Relaxed surfaces of SnO2 (Pbcn)

Miller indices refer to the conventional cell with roughly a = 4.8 Å, b = 5.7 Å, c = 10.6 Å. A slab's termination, or an adsorbate's site, needn't be the most stable one. Unless it was free, the lattice is the bulk crystal's, which may come from another functional.

A (112) slab (64 O and 32 Sn atoms), relaxed in r2SCAN:
96
Lattice="7.445 0 0 -1.4722 12.8552 0 0 0 26.399" pbc="T T F"
O 1.623 1.228 7.172
O -1.268 11.621 7.525
O 3.516 10.478 7.624
O 0.23 4.064 7.659
O 1.845 8.09 8.019
O 6.587 6.929 8.134
O 6.198 1.415 8.188
Sn 4.401 12.153 8.181
Sn 0.452 12.388 8.18
O 3.939 0.218 8.296
Sn 0.666 2.338 8.513
O 4.892 4.274 8.682
Sn 3.528 8.832 8.728
Sn 4.433 2.193 8.789
Sn 0.029 8.566 8.75
O 2.627 3.137 8.938
Sn 6.802 5.16 9.046
O 0.818 10.539 9.06
O 5.538 9.262 9.328
Sn 3.088 5.059 9.377
O 3.898 6.919 9.639
O 1.225 0.646 9.731
O 1.271 5.73 9.885
O -0.205 3.348 10.191
O 4.557 12.006 10.194
O 3.205 9.611 10.581
O 0.554 8.436 10.715
O 4.599 1.923 10.771
O 6.337 6.022 10.944
Sn 5.144 10.215 11.136
Sn 1.369 10.284 11.11
O 3.674 4.79 11.288
O 1.842 12.268 11.343
O -0.504 11.09 11.487
Sn 1.444 0.261 11.701
Sn 0.728 6.616 11.681
Sn 4.519 6.669 11.662
Sn 5.192 0.189 11.759
O 1.955 2.27 11.899
O 7.026 1.069 12.084
Sn 0.028 3.077 12.183
O 5.351 8.471 12.155
Sn 3.773 3.03 12.337
O 2.622 7.211 12.314
O 4.296 11.306 12.688
O 0.876 4.865 12.751
O 5.666 3.678 12.916
O 1.613 9.956 13.11
O 4.317 1.254 13.289
O 0.265 7.532 13.483
O 5.054 6.345 13.648
O 0.162 12.759 13.711
O 3.308 3.999 14.085
Sn 2.157 8.179 14.062
O 0.579 2.738 14.244
Sn 5.903 8.132 14.216
O -1.095 10.141 14.316
O 3.975 8.94 14.5
Sn 0.739 11.021 14.64
Sn 1.412 4.54 14.737
Sn 5.203 4.593 14.718
Sn 4.487 10.949 14.698
O 6.435 0.119 14.912
O 2.257 6.42 15.111
O 2.617 11.797 15.056
Sn 4.562 0.925 15.289
Sn 0.787 0.995 15.263
O -0.406 5.188 15.455
O 1.331 9.286 15.628
O 5.377 2.774 15.684
O 2.726 1.598 15.818
O 6.136 7.862 16.208
O -0.099 12.059 16.206
O 4.659 5.479 16.514
O 4.706 10.564 16.668
O 2.032 4.291 16.76
Sn 2.843 6.15 17.022
O 0.393 1.948 17.071
O 5.113 0.671 17.339
Sn 6.574 6.049 17.353
O 3.304 8.073 17.461
Sn 5.902 2.644 17.649
Sn 1.498 9.017 17.61
Sn 2.403 2.378 17.671
O 1.038 6.936 17.717
Sn 5.265 8.872 17.886
O 1.991 10.991 18.103
O -0.267 9.795 18.211
Sn 4.007 11.677 18.219
Sn 0.057 11.912 18.218
O 6.789 4.281 18.265
O 4.086 3.12 18.38
O 5.7 7.145 18.74
O 2.414 0.732 18.775
O 5.726 12.444 18.874
O 4.307 9.982 19.227

A (110) slab (48 O and 24 Sn atoms), relaxed in r2SCAN:
72
Lattice="7.445 0 0 0 10.5828 0 0 0 25.149" pbc="T T F"
O 4.676 6.312 7.15
O 0.954 9.562 7.15
O 1.935 6.972 7.887
O 5.658 8.902 7.887
Sn 3.801 7.837 7.985
Sn 0.079 8.037 7.985
O 2.299 1.708 8.211
O 6.021 3.584 8.211
O 7.073 6.183 8.614
O 3.35 9.691 8.614
Sn 1.425 0.059 8.799
Sn 5.147 5.232 8.799
O 6.944 0.868 9
O 3.222 4.424 9
Sn 1.438 5.35 9.066
Sn 5.161 10.524 9.066
O 4.339 7.017 9.742
O 0.617 8.858 9.742
O 4.637 1.718 9.867
Sn 2.781 2.591 9.937
Sn 6.504 2.7 9.937
O 0.915 3.574 9.867
O 1.976 0.822 10.702
O 5.699 4.47 10.702
O 1.647 6.241 10.845
O 5.369 9.634 10.845
O 6.431 7.064 11.642
Sn 4.514 7.906 11.572
Sn 0.792 7.968 11.572
O 2.708 8.81 11.642
O 6.753 1.759 11.789
O 3.031 3.532 11.789
O 4.057 6.15 12.473
O 0.334 9.724 12.473
Sn 2.208 0 12.574
Sn 5.931 0 12.574
Sn 2.208 5.291 12.574
Sn 5.931 5.291 12.574
O 4.082 0.859 12.676
O 0.36 4.433 12.676
O 1.386 7.051 13.36
O 5.108 8.823 13.36
O 1.708 1.773 13.507
O 5.431 3.518 13.507
Sn 3.625 2.615 13.577
Sn 7.347 2.677 13.577
O 6.492 0.949 14.304
O 2.77 4.342 14.304
O 6.163 6.113 14.447
O 2.44 9.761 14.447
Sn 5.358 7.882 15.212
Sn 1.635 7.992 15.212
O 3.502 7.009 15.282
O 7.224 8.865 15.282
O 3.8 1.725 15.407
O 0.077 3.566 15.407
Sn 6.701 0.058 16.083
Sn 2.978 5.233 16.083
O 1.195 6.159 16.149
O 4.918 9.715 16.149
Sn 6.714 5.351 16.35
Sn 2.992 10.524 16.35
O 1.066 0.892 16.535
O 4.789 4.4 16.535
O 5.84 6.999 16.938
O 2.118 8.875 16.938
Sn 4.338 2.546 17.164
Sn 0.615 2.746 17.164
O 6.204 1.68 17.262
O 2.481 3.611 17.262
O 3.463 1.021 17.999
O 7.185 4.271 17.999

A (011) slab (48 O and 24 Sn atoms), relaxed in r2SCAN:
72
Lattice="4.7152 0 0 0 12.0495 0 0 0 29.0437" pbc="T T F"
O 1.632 10.085 7.039
O 0.891 7.089 7.13
O 1.667 1.155 7.305
O 1.296 4.13 7.414
Sn 2.166 8.402 7.918
Sn 0.177 5.566 8.191
Sn 2.336 11.563 8.209
Sn 2.235 2.702 8.439
O 3.308 6.88 8.803
O 3.513 9.874 8.776
O 3.46 1.019 9.118
O 3.66 4.066 9.109
O 1.291 8.351 9.754
O 1.031 11.398 9.78
O 1.004 5.519 10.042
O 1.078 2.512 10.102
Sn 4.684 9.747 10.421
Sn 4.692 0.869 10.724
Sn 2.387 6.878 10.718
Sn 4.68 4.03 11.01
O 3.609 11.26 11.36
O 3.691 8.274 11.455
O 3.66 2.384 11.676
O 3.416 5.434 11.754
O 1.041 9.714 12.223
O 1.299 0.723 12.308
O 1.344 6.881 12.517
O 1.251 3.902 12.607
Sn 2.333 11.108 12.939
Sn 2.322 2.248 13.25
Sn 4.71 8.26 13.259
Sn 2.327 5.424 13.577
O 3.406 0.59 13.887
O 3.363 9.66 13.985
O 3.352 3.757 14.21
O 3.633 6.821 14.29
O 0.994 2.1 14.834
O 1.275 11.085 14.754
O 1.005 8.246 15.059
O 1.049 5.267 15.157
Sn 4.684 0.432 15.467
Sn 4.679 3.609 15.794
Sn 2.353 9.646 15.784
Sn 4.691 6.798 16.105
O 3.609 1.954 16.437
O 3.701 11.025 16.527
O 3.657 5.134 16.736
O 3.399 8.192 16.821
O 1.058 0.422 17.29
O 1.302 3.472 17.367
O 1.334 9.633 17.589
O 1.251 6.646 17.684
Sn 2.322 1.826 18.034
Sn 2.334 4.987 18.32
Sn 0.03 11.029 18.326
Sn 2.327 8.159 18.623
O 3.436 3.344 18.941
O 3.361 0.337 19.002
O 3.389 6.508 19.264
O 3.649 9.555 19.29
O 1.302 1.791 19.935
O 1.102 4.837 19.926
O 0.95 11.026 20.24
O 1.156 8.032 20.267
Sn 4.592 3.155 20.604
Sn 4.693 6.343 20.835
Sn 2.534 0.291 20.853
Sn 4.524 9.505 21.126
O 3.654 1.727 21.63
O 4.025 4.702 21.738
O 3.249 10.818 21.914
O 3.989 7.821 22.004

A (001) slab (16 O and 8 Sn atoms), relaxed in r2SCAN with the first 8 atoms held:
24
Lattice="4.7152 0 0 0 5.7614 0 0 0 23.981" pbc="T T F"
Sn 2.358 1.058 10.663
Sn 0 3.939 10.663
O 1.286 2.635 11.55
O 1.072 5.516 11.55
O 3.383 1.315 12.431
O 3.69 4.195 12.431
Sn 0 0 13.309
Sn 2.358 2.881 13.309
O 3.776 1.625 7.134
O 3.297 4.506 7.134
Sn 4.52 0.049 8.048
Sn 2.553 2.93 8.048
O 1.394 1.284 8.796
O 0.963 4.165 8.796
O 3.455 2.609 9.845
O 3.618 5.49 9.845
O 0.985 1.605 14.102
O 1.373 4.486 14.102
O 3.786 0.147 15.207
O 3.286 3.028 15.207
Sn 0.181 1.826 15.947
Sn 2.177 4.706 15.947
O 1.457 0.552 16.833
O 0.901 3.433 16.833

A (021) slab (64 O and 32 Sn atoms), relaxed in r2SCAN:
96
Lattice="4.7152 0 0 0 21.9358 0 0 0 25.8486" pbc="T T F"
O 0.592 18.553 7.036
O 3.508 15.333 7.449
O 1.375 10.43 7.701
O 1.056 21.459 7.711
Sn 4.554 16.911 7.795
O 1.17 13.394 8.011
O 1.406 2.437 8.059
O 3.462 7.469 8.37
Sn 0.092 19.927 8.479
O 0.776 5.348 8.611
Sn 2.41 9.059 8.634
Sn 2.143 0.772 8.82
Sn 0.364 11.804 8.815
O 3.523 18.257 8.848
Sn 2.443 14.561 9.003
O 1.339 16.347 8.995
Sn 0.154 3.563 9.121
O 3.786 10.281 9.446
O 3.362 21.072 9.4
O 3.714 1.899 9.672
O 3.537 12.943 9.706
Sn 4.576 6.611 9.866
O 1.072 8.359 9.931
O 1.224 19.32 10.043
O 3.525 4.798 10.239
Sn 2.348 17.584 10.339
O 3.523 15.851 10.353
O 1.274 0.3 10.595
O 1.213 11.254 10.562
O 1.423 14.126 10.839
O 1.022 3.101 10.902
Sn 0.038 9.634 11.197
O 3.638 7.893 11.274
Sn 2.324 20.599 11.256
O 1.261 6.108 11.487
Sn 2.523 12.507 11.513
Sn 4.612 1.494 11.553
O 3.36 18.859 11.578
Sn 2.32 4.37 11.81
O 1.038 17.097 11.791
Sn 0.081 15.3 11.867
O 3.53 10.855 12.236
O 3.6 21.789 12.256
O 3.294 2.696 12.539
O 3.837 13.646 12.568
O 1.299 9.164 12.691
Sn 2.308 7.362 12.754
O 1.04 20.094 12.781
O 3.397 5.625 13.067
Sn 4.666 18.357 13.095
O 3.657 16.555 13.157
O 0.937 1.087 13.31
O 1.479 12.073 13.281
O 1.242 3.93 13.593
O 1.173 14.864 13.612
Sn 2.438 10.419 13.982
Sn 4.677 21.349 14.039
O 3.396 8.621 14.058
Sn 2.255 2.29 14.296
O 1.002 6.86 14.271
Sn 0.166 13.212 14.335
O 3.618 19.611 14.362
Sn 4.681 5.12 14.593
O 1.28 17.825 14.574
Sn 2.395 16.085 14.652
O 3.379 0.682 14.947
O 3.781 11.592 15.01
O 3.632 3.484 15.254
O 3.571 14.465 15.286
Sn 4.705 8.135 15.509
O 1.165 9.868 15.496
O 1.168 20.92 15.61
O 3.582 6.399 15.806
O 3.429 17.36 15.918
Sn 2.218 19.108 15.983
O 1.179 12.776 16.142
O 1.357 1.884 16.177
O 1.004 4.646 16.448
O 1.428 15.438 16.403
Sn 2.511 0.22 16.728
Sn 0.085 11.158 16.846
O 3.697 9.372 16.853
Sn 4.501 3.011 17.029
O 1.166 7.462 17.001
Sn 2.722 13.914 17.034
Sn 0.052 16.66 17.215
O 3.133 20.371 17.238
Sn 2.449 5.792 17.37
O 1.104 18.25 17.478
O 3.763 1.346 17.789
O 3.528 12.325 17.838
O 3.413 4.26 18.137
Sn 2.196 8.808 18.054
O 3.733 15.289 18.148
O 1.15 10.386 18.399
O 2.949 7.165 18.813

A (111) slab (48 O and 24 Sn atoms), relaxed in r2SCAN with the first 27 atoms held:
72
Lattice="7.445 0 0 2.9864 11.1943 0 0 0 24.7794" pbc="T T F"
O 4.326 4.067 10.549
O 3.333 6.861 10.59
O 5.757 1.212 10.74
O 9.786 9.509 10.999
O 8.048 5.743 11.127
Sn 5.195 7.626 11.063
Sn 8.917 7.626 11.063
O 1.646 2.845 11.386
O 7.056 8.391 11.536
O 6.064 11.185 11.577
O 6.42 3.418 12.43
O 5.369 6.189 12.539
Sn 4.52 4.312 12.559
Sn 8.243 4.312 12.559
O 4.706 8.968 12.568
O 0.347 0.54 12.689
Sn 2.208 1.434 12.788
Sn 5.931 1.434 12.788
O 4.069 2.328 12.886
O 2.697 5.095 13.008
O 9.479 7.873 13.037
Sn 2.883 9.751 13.017
Sn 6.605 9.751 13.017
O 8.428 10.644 13.146
O 1.339 2.877 13.998
O 7.792 5.672 14.039
O 2.771 0.023 14.19
O 6.492 7.997 6.988
O 5.263 10.488 7.546
O 3.672 6.948 7.573
Sn 4.585 8.655 7.699
Sn 8.034 8.797 7.808
O 4.73 4.092 7.941
O 9.891 9.521 7.919
O 6.012 1.167 8.132
O 1.908 4.586 8.786
Sn 3.832 5.502 8.992
O 3.24 1.734 9.084
O 8.4 7.265 9.061
Sn 5.158 2.602 9.196
Sn 7.494 5.453 9.223
O 7.622 10.123 9.234
O 7.103 3.496 9.321
Sn 1.489 2.636 9.415
O 5.737 6.333 9.518
Sn 5.775 10.935 9.493
Sn 9.538 10.993 9.488
O 0.952 0.678 9.664
O 4.967 9.036 9.667
O 6.772 8.329 14.392
Sn 2.217 6.377 14.595
Sn 5.937 6.383 14.61
O 5.045 4.53 14.651
O 6.116 1.56 14.823
O 3.101 10.137 14.994
O 4.062 7.249 15.068
Sn 5.437 3.041 16.022
Sn 1.508 3.274 15.962
O 2.452 4.987 16.013
O 3.441 2.339 16.108
O 9.169 7.816 16.061
Sn 2.969 0.336 16.163
Sn 7.296 8.567 16.316
Sn 3.593 8.746 16.349
O 7.753 10.543 16.305
Sn 6.702 0.294 16.445
O 7.166 3.925 16.436
O 1.179 1.229 16.526
O 6.404 6.835 16.538
O 5.456 9.575 16.734
O 5.735 1.679 17.469
O 2.762 9.961 17.653

A (023) slab (80 O and 40 Sn atoms), relaxed in r2SCAN:
120
Lattice="4.7152 0 0 0 27.3264 0 0 0 27.2813" pbc="T T F"
O 1.81 26.555 7.06
O 1.633 23.367 7.277
O 0.83 20.493 7.908
Sn 2.581 0.704 8.127
O 3.662 2.284 8.158
Sn 2.332 24.967 8.224
Sn 2.144 21.866 8.468
O 1.115 4.017 8.597
O 1.273 17.659 8.694
O 3.601 26.474 8.887
O 1.616 14.727 9.082
O 3.516 23.457 9.057
Sn 0.133 19.176 9.228
Sn 2.373 5.317 9.305
O 3.654 6.762 9.339
O 1.558 11.622 9.347
O 1.095 0.94 9.427
O 3.272 20.569 9.612
Sn 0.087 2.732 9.847
O 1.072 25.141 9.805
O 0.958 8.602 9.941
Sn 2.191 16.427 9.958
Sn 2.269 13.268 10.257
O 1.275 22.194 10.276
O 3.62 17.883 10.374
O 3.483 4.123 10.498
Sn 2.092 10.113 10.492
Sn 0.038 26.809 10.523
Sn 4.668 23.657 10.727
O 3.703 1.187 10.918
O 3.397 14.913 10.903
O 1.301 5.75 10.95
Sn 4.636 7.341 11.086
O 3.454 11.734 11.081
O 0.956 19.489 11.053
O 3.622 25.312 11.398
O 1.303 2.847 11.536
Sn 2.351 20.933 11.508
O 3.3 8.868 11.643
O 1.025 16.545 11.62
O 0.965 13.396 11.831
O 3.67 22.423 12.002
O 1.365 26.978 12.013
Sn 2.372 4.533 12.253
O 1.248 10.437 12.315
Sn 4.629 18.19 12.256
Sn 2.391 1.373 12.512
O 3.63 6.109 12.537
Sn 4.628 15.042 12.515
O 1.032 23.982 12.504
Sn 4.608 11.886 12.733
O 3.352 19.678 12.752
O 0.955 7.679 12.969
Sn 2.362 25.444 13.014
O 3.388 3.024 13.208
O 3.597 16.697 13.185
O 1.295 21.27 13.264
O 3.542 13.534 13.428
Sn 2.336 9.112 13.476
O 3.444 27.182 13.486
O 1.086 4.702 13.795
Sn 4.694 22.772 13.805
O 1.184 18.35 13.853
O 3.653 10.614 14.017
O 1.031 1.533 14.073
O 1.239 15.187 14.097
Sn 0.004 6.44 14.268
O 3.313 24.205 14.312
O 0.994 12.206 14.529
Sn 2.25 19.998 14.549
O 1.272 25.775 14.744
Sn 0.033 3.184 14.769
O 3.389 7.902 14.777
Sn 2.271 16.842 14.767
Sn 0.014 0.025 15.029
Sn 2.272 13.694 15.025
O 3.605 21.447 14.966
O 3.723 4.906 15.268
O 1.312 9.461 15.279
O 3.322 18.487 15.451
O 0.943 23.016 15.638
O 3.66 1.71 15.745
O 3.383 15.339 15.662
Sn 4.708 10.951 15.773
O 1.265 6.572 15.883
O 3.314 12.395 16.228
O 1.096 20.15 16.2
Sn 2.279 24.543 16.196
O 3.658 26.134 16.331
O 1.346 3.37 16.363
O 1.04 16.971 16.378
Sn 2.31 8.227 16.554
O 1.126 0.435 16.783
Sn 2.396 5.075 16.759
Sn 4.45 21.771 16.789
O 1.263 14.001 16.907
O 3.633 9.69 17.005
Sn 4.626 18.616 17.024
Sn 4.549 15.457 17.324
O 3.316 23.282 17.34
Sn 2.445 1.826 17.434
O 3.429 6.743 17.476
O 0.914 11.315 17.669
O 3.452 3.618 17.854
O 3.916 20.262 17.934
O 1.296 25.122 17.943
Sn 0.015 26.567 17.976
Sn 2.491 12.708 18.053
O 1.159 8.427 18.224
O 3.973 17.157 18.199
O 1.243 5.41 18.395
O 3.63 14.225 18.588
O 3.473 0.541 18.684
Sn 4.501 10.018 18.813
O 1.305 2.273 19.124
Sn 4.689 6.917 19.057
Sn 0.224 3.854 19.154
O 3.188 11.391 19.373
O 3.991 8.517 20.004
O 4.168 5.329 20.221

A (101) slab (48 O and 24 Sn atoms), relaxed in r2SCAN with the first 26 atoms held:
72
Lattice="5.7614 0 0 0 11.5858 0 0 0 27.3226" pbc="T T F"
O 1.315 3.174 11.447
O 3.126 9.878 11.568
O 0.245 9.791 11.764
Sn 2.881 1.955 12.027
Sn 0 7.748 12.027
O 5.516 5.705 12.29
O 2.635 5.618 12.485
O 4.447 0.736 12.607
O 1.566 0.611 12.887
Sn 1.058 4.372 13.104
Sn 1.823 10.164 13.104
O 1.566 8.132 13.321
O 4.447 8.007 13.601
O 2.635 3.125 13.722
O 5.516 3.038 13.917
Sn 0 0.995 14.18
Sn 2.881 6.788 14.18
O 0.245 10.538 14.444
O 3.126 10.451 14.639
O 1.315 5.569 14.76
O 4.195 5.445 15.04
Sn 3.939 3.412 15.257
Sn 4.703 9.205 15.257
O 4.195 1.379 15.474
O 1.315 1.255 15.754
O 3.126 7.959 15.876
O 1.625 5.08 7.112
O 0.858 11.116 7.261
O 5.357 7.555 7.838
Sn 2.852 3.885 8.019
O 4.422 2.797 8.149
O 2.199 8.033 8.094
Sn 0.394 9.331 8.067
O 1.508 2.445 8.513
Sn 1.039 6.356 8.62
Sn 1.663 0.434 8.887
O 4.476 9.913 9.244
O 5.515 4.998 9.544
O 2.636 5.205 9.509
O 1.536 10.134 9.538
Sn 5.683 2.962 9.783
Sn 2.909 8.663 9.89
O 0.08 0.917 10.048
O 3.087 0.808 10.293
O 1.273 7.465 10.445
O 4.204 7.369 10.74
Sn 4.665 11.095 10.945
Sn 3.968 5.353 10.99
O 4.17 3.31 11.127
O 0.197 7.887 16.188
Sn 2.815 0.026 16.295
Sn 0.037 5.784 16.36
O 5.568 3.762 16.562
O 2.76 3.698 16.848
O 4.373 10.41 16.894
O 1.45 10.272 17.253
Sn 1.171 2.542 17.43
Sn 1.818 8.23 17.449
O 1.555 6.215 17.736
O 4.447 5.994 17.865
O 2.67 1.104 18.031
O 5.672 1.121 18.141
Sn 5.605 10.633 18.449
Sn 2.919 4.776 18.747
O 3.14 8.741 18.811
O 0.22 8.662 19.016
O 1.368 3.597 19.101
Sn 4.115 1.559 19.325
Sn 4.444 7.399 19.284
O 4.153 3.413 19.698
O 4.553 11.328 20.01
O 3.377 6.097 20.262

A (114) slab (80 O and 40 Sn atoms), relaxed in r2SCAN:
120
Lattice="7.445 0 0 -2.9444 18.0288 0 0 0 25.4398" pbc="T T F"
O -1.305 17.66 6.87
O 3.719 1.7 7.338
O 4.706 11.84 7.608
O 6.428 2.725 7.72
Sn 0.508 17.842 7.866
Sn 0.096 0.006 7.986
O 0.617 5.276 7.985
O 1.087 15.984 8.022
O -1.144 14.182 8.187
O 3.279 6.286 8.282
Sn 4.558 3.066 8.532
Sn -0.904 12.248 8.503
O 5.699 0.024 8.602
Sn 0.611 3.435 8.633
O -0.143 10.48 8.627
Sn 3.223 12.496 8.628
O 1.3 13.066 8.7
O 4.611 8.752 8.783
O 1.016 1.424 9.018
Sn 1.508 6.665 9.093
Sn 5.005 6.816 9.13
O 3.516 14.446 9.096
O 2.641 3.572 9.313
O 5.397 4.774 9.406
O -0.465 7.443 9.396
O -2.173 16.87 9.524
Sn 1.529 14.923 9.685
O 1.807 8.589 9.818
Sn -2.057 14.844 9.844
O 3.349 0.081 9.869
O 3.075 11.23 10.144
O 5.088 2.289 10.33
Sn -0.078 9.315 10.304
O -1.867 12.76 10.268
Sn 3.689 9.257 10.455
O 0.268 3.499 10.631
Sn 5.228 0.292 10.678
Sn 1.521 0.369 10.739
O -0.21 15.137 10.734
O 1.62 5.842 10.944
O 4.243 7.301 10.965
O 2.396 16.333 10.968
O 5.55 9.965 11.091
O 0.431 11.175 11.303
Sn 2.179 3.887 11.373
Sn 5.88 3.872 11.368
O 7.101 0.619 11.498
O 2.19 13.816 11.509
O 2.393 1.919 11.723
O 4.853 15.153 11.843
O 4.007 4.52 11.894
Sn 2.246 11.811 11.94
Sn -1.479 11.751 11.962
O 6.331 5.705 12.103
O 0.106 8.296 12.227
O 2.821 9.799 12.278
O -0.836 17.42 12.423
O 4.768 0.548 12.66
Sn 0.736 6.364 12.72
Sn 4.459 6.364 12.72
Sn -0.736 15.378 12.72
Sn 2.986 15.378 12.72
O 4.149 12.18 12.78
O -0.636 13.336 13.017
O 6.097 2.929 13.161
O 1.366 4.432 13.213
O 2.587 7.023 13.337
Sn 6.672 0.917 13.499
Sn 2.951 0.976 13.477
O 4.911 8.208 13.546
O 1.12 15.604 13.597
O -0.921 10.809 13.716
O 1.816 12.109 13.942
O 3.783 16.94 13.931
O 1.041 1.552 14.137
Sn -0.707 8.841 14.067
Sn 3.037 8.855 14.072
O 3.367 2.763 14.348
O 4.674 5.427 14.474
O -0.148 6.886 14.496
O 3.576 14.424 14.472
Sn -0.049 12.359 14.701
O -1.262 15.62 14.706
O 1.205 9.229 14.809
Sn 3.689 12.436 14.762
Sn 5.228 3.471 14.985
Sn 1.55 3.413 15.136
O 3.829 10.438 15.11
O 0.395 17.997 15.172
O 5.842 1.498 15.296
O -0.335 4.139 15.622
O -1.876 12.647 15.571
Sn 0.585 15.913 15.595
Sn 4.444 15.833 15.755
O 0.701 13.887 15.916
O 1.937 5.285 16.043
O 3.52 7.954 16.034
O -1.169 9.156 16.126
Sn 3.913 5.912 16.31
Sn -0.036 6.063 16.347
O 2.457 16.311 16.344
O 0.456 11.304 16.421
O 4.306 3.976 16.657
O -2.773 17.691 16.739
Sn 5.694 0.232 16.812
O 1.615 2.248 16.813
Sn 0.861 9.293 16.807
O 3.218 12.704 16.837
Sn 2.376 0.48 16.937
Sn 4.36 9.662 16.907
O 5.639 6.442 17.157
O -0.328 16.575 17.253
O 4.886 14.772 17.418
O 0.856 7.452 17.455
Sn 1.376 12.722 17.454
Sn -1.98 12.915 17.573
O 2.489 10.003 17.719
O 4.211 0.888 17.831
O 5.198 11.028 18.102
O -0.167 13.096 18.569

A (113) slab (80 O and 40 Sn atoms), relaxed in r2SCAN with the first 43 atoms held:
120
Lattice="7.445 0 0 1.5142 15.226 0 0 0 27.0995" pbc="T T F"
Sn 3.784 1.1 11.386
Sn 7.507 1.1 11.386
Sn 0.736 4.732 11.555
Sn 4.459 4.732 11.555
Sn 1.411 8.365 11.723
Sn 5.133 8.365 11.723
O 5.84 14.395 12.02
O 5.684 1.594 12.141
O 0.91 2.783 12.219
O 6.956 9.103 12.243
O 3.16 12.927 12.212
O 2.598 5.199 12.323
O 1.861 10.281 12.33
O 5.327 6.439 12.351
Sn 3.722 11.033 12.823
Sn 7.445 11.033 12.823
O 0.603 0.401 13.295
O 3.333 1.641 13.322
O 5.584 11.786 13.316
O 5.021 4.058 13.426
O 4.285 9.14 13.433
O 7.934 12.964 13.403
O 7.692 5.247 13.504
O 1.605 7.672 13.626
Sn 2.312 13.702 13.923
Sn 6.034 13.702 13.923
Sn 1.472 2.109 14.091
Sn 5.195 2.109 14.091
Sn 2.147 5.741 14.259
Sn 5.869 5.741 14.259
O 2.854 11.771 14.556
O 7.619 10.303 14.749
O 4.211 14.197 14.678
O 5.369 0.159 14.755
O 3.97 6.479 14.779
O 7.056 2.576 14.859
O 2.341 3.816 14.887
O 6.32 7.658 14.866
Sn 4.459 8.41 15.359
Sn 8.181 8.41 15.359
O 6.576 13.004 15.831
O 2.597 9.162 15.852
O 1.861 14.244 15.859
O 6.26 0.593 7.001
O 0.486 2.979 7.276
Sn 0.617 1.096 7.901
Sn 4.792 1.306 7.99
O 2.846 1.913 7.965
O 4.995 3.315 8.126
O 6.668 5.81 8.056
O 1.885 6.886 8.233
O 3.586 9.318 8.285
O 2.901 14.593 8.271
O 6.257 10.414 8.418
O 7.587 12.944 8.636
Sn 6.882 3.951 8.699
Sn 3.077 3.745 8.881
Sn 7.508 7.287 9.041
Sn 3.565 7.503 9.066
Sn 4.474 10.848 9.181
Sn 7.984 11.055 9.187
O 2.521 11.701 9.412
O 7.069 1.852 9.529
O 1.295 4.201 9.637
O 3.885 5.452 9.613
O 4.578 0.292 9.668
O 8.329 9.077 9.745
O 4.811 12.856 9.729
O 5.566 7.787 9.755
Sn 2.948 13.661 10.104
Sn 6.702 13.607 10.276
O 3.683 3.01 10.684
O 6.337 4.349 10.703
O 1.961 0.424 10.804
O 8.582 14.422 10.781
O 8.018 6.684 10.924
O 3.227 7.855 11.038
O 7.255 11.74 10.965
O 4.574 10.274 11.112
O 2.017 1.452 15.997
O 4.695 2.644 16.019
O 1.325 6.552 15.981
O 4.952 10.348 15.957
O 6.11 5.122 16.166
Sn 3.077 11.062 16.446
Sn 6.76 11.082 16.47
Sn 3.716 14.749 16.604
Sn 7.447 14.671 16.57
Sn 6.582 3.201 16.817
Sn 2.919 3.077 16.943
O 7.329 9.157 17.079
O 1.243 11.541 17.13
O 4.684 7.648 17.221
O 3.873 12.803 17.233
O 6.71 1.183 17.426
O 5.597 15.096 17.353
O 1.023 3.861 17.463
O 3.308 5.027 17.493
Sn 1.506 5.875 17.857
Sn 5.233 5.731 18.065
O 3.611 10.426 18.444
O 8.003 13.893 18.437
O 5.808 3.889 18.497
O 6.333 11.686 18.456
O 1.698 0.075 18.638
O 7.172 6.546 18.578
O 1.981 7.744 18.72
O 3.301 2.28 18.776
Sn 3.987 8.422 18.957
Sn 7.478 8.591 19.013
Sn 8.382 11.914 19.092
Sn 4.416 12.307 19.119
Sn 7.282 0.345 19.169
Sn 3.898 0.483 19.272
O 4.319 6.565 19.62
O 5.708 9.047 19.752
O 8.376 10.123 19.903
O 2.587 12.626 19.935
O 5.236 13.884 20.047
O 5.719 0.84 20.201

A (012) slab (48 O and 24 Sn atoms), relaxed in r2SCAN:
72
Lattice="4.7152 0 0 0 15.6452 0 0 0 26.282" pbc="T T F"
O 0.58 13.478 7.005
O 0.777 10.339 7.647
O 3.446 1.012 7.701
O 1.276 2.788 7.912
Sn 4.52 15.078 7.871
O 3.453 5.602 8.307
Sn 0.063 12.048 8.366
Sn 0.009 4.154 8.452
O 1.426 7.465 8.652
O 3.503 13.637 8.824
Sn 0.255 8.994 9.013
O 1.291 15.488 9.128
Sn 2.3 1.668 9.319
O 3.584 10.672 9.368
O 3.612 3.136 9.791
O 1.315 12.441 9.914
O 1.078 4.796 10.03
Sn 2.456 6.371 9.972
O 3.782 7.954 10.335
Sn 2.348 14.182 10.401
O 3.398 0.281 10.575
O 1.106 9.597 10.756
O 1.082 2.009 10.977
Sn 2.446 11.078 11.004
Sn 0.012 3.768 11.483
O 3.482 12.817 11.462
O 3.464 5.361 11.565
O 1.422 6.975 11.784
O 1.024 14.556 11.861
Sn 4.709 0.677 12.133
Sn 0.043 8.464 12.123
O 3.443 10.038 12.445
O 3.707 2.4 12.618
O 1.355 11.656 12.725
O 1.296 4.146 12.989
Sn 0.023 13.165 13.041
Sn 2.38 5.93 13.241
O 3.653 14.949 13.293
O 3.713 7.439 13.557
O 1.35 1.05 13.664
O 1.085 9.057 13.837
Sn 2.351 2.773 14.149
Sn 2.401 10.631 14.159
O 3.382 4.539 14.421
O 3.78 12.12 14.498
O 1.107 13.734 14.717
O 1.124 6.278 14.82
Sn 2.369 15.327 14.799
O 3.439 1.441 15.305
Sn 0.089 8.017 15.278
O 3.463 9.498 15.526
O 1.04 3.169 15.707
Sn 4.705 4.913 15.881
O 1.424 11.141 15.947
Sn 0.098 12.724 16.31
O 3.436 14.299 16.252
O 3.672 6.654 16.369
O 1.254 0.314 16.491
O 1.227 8.423 16.914
Sn 4.658 1.782 16.963
O 3.649 3.607 17.154
Sn 2.613 10.101 17.269
O 1.145 5.458 17.458
O 3.784 11.63 17.631
Sn 2.366 14.941 17.83
Sn 2.421 7.047 17.916
O 1.095 13.493 17.975
O 3.634 0.662 18.37
Sn 2.162 4.017 18.411
O 1.089 2.438 18.581
O 3.135 8.756 18.635
O 2.937 5.617 19.277
